Relaxed point defects in ThTi2O6 (P-31m)

Each is one defect in a periodic cell, named by the atoms that it adds and removes. Nearby atoms may have rearranged, and its site needn't be the most stable one. Unless it was free, the lattice is the bulk crystal's, which may come from another functional.

Ti in place of one O atom (O47Th8Ti17, charge +1, atomic moments summing to 0.9 μB), loosely relaxed in r2SCAN:
72
Lattice="0 0 9.9849 5.1111 8.8527 0 -5.1111 8.8527 0" pbc="T T T"
Th 2.496 4.38 0.004
Ti -2.536 7.403 0.028
Th 0.373 9.126 0.012
Th 2.578 12.821 0
O -3.353 6.011 1.248
O -0.899 7.363 1.226
O 1.507 2.696 1.333
O -0.684 4.531 1.376
O 1.74 6.091 1.383
O 2.155 8.876 1.389
O -1.028 10.414 1.397
O 3.978 10.775 1.368
O 1.433 11.413 1.37
O -0.73 13.231 1.401
O -0.788 16.168 1.402
Ti 0.041 6.015 2.349
Ti 0.047 14.72 2.327
Ti 2.659 7.357 2.534
Ti -2.615 10.368 2.466
Ti -0.071 11.767 2.541
Ti -0.024 3.052 2.563
Ti -2.527 7.321 2.624
Ti 2.543 10.344 2.713
O 0.798 1.541 3.478
O 0.789 4.473 3.499
O 0.985 7.349 3.497
O 0.753 13.21 3.485
O -1.694 2.945 3.616
O -1.441 6.097 3.61
O -2.022 8.864 3.589
O 3.352 8.895 3.633
O 0.868 10.369 3.623
O -1.675 11.625 3.621
O -1.524 14.9 3.582
O 1.005 15.925 3.611
Th 2.584 4.486 5.003
Th -2.609 4.631 5.014
Th -4.978 8.719 5.003
Th -0.148 8.759 5.004
O 1.523 6.007 6.426
O -1.013 7.085 6.386
O -3.096 8.919 6.381
O 1.733 8.865 6.374
O 4.227 10.35 6.363
O -3.4 11.666 6.421
O 1.694 11.768 6.365
O -0.677 13.374 6.436
O 1.465 15.068 6.387
O -0.775 4.337 6.454
O 4.098 7.336 6.509
O -0.811 10.455 6.494
Ti 2.545 10.33 7.284
Ti 0.078 2.902 7.379
Ti 0.009 11.914 7.443
Ti 2.43 7.325 7.457
Ti -2.579 7.404 7.461
Ti -0.104 5.854 7.618
Ti -2.472 10.307 7.61
Ti -0.025 14.866 7.662
O -1.448 2.531 8.597
O 0.655 4.358 8.576
O 3.387 6.051 8.6
O 0.783 7.23 8.589
O 2.916 8.844 8.61
O -4.105 10.406 8.569
O 1.097 10.767 8.61
O -1.548 11.719 8.593
O 0.735 13.41 8.599
O -1.754 5.966 8.715
O -4.202 7.393 8.757
O -1.785 8.824 8.762
Th 4.661 9.157 9.947
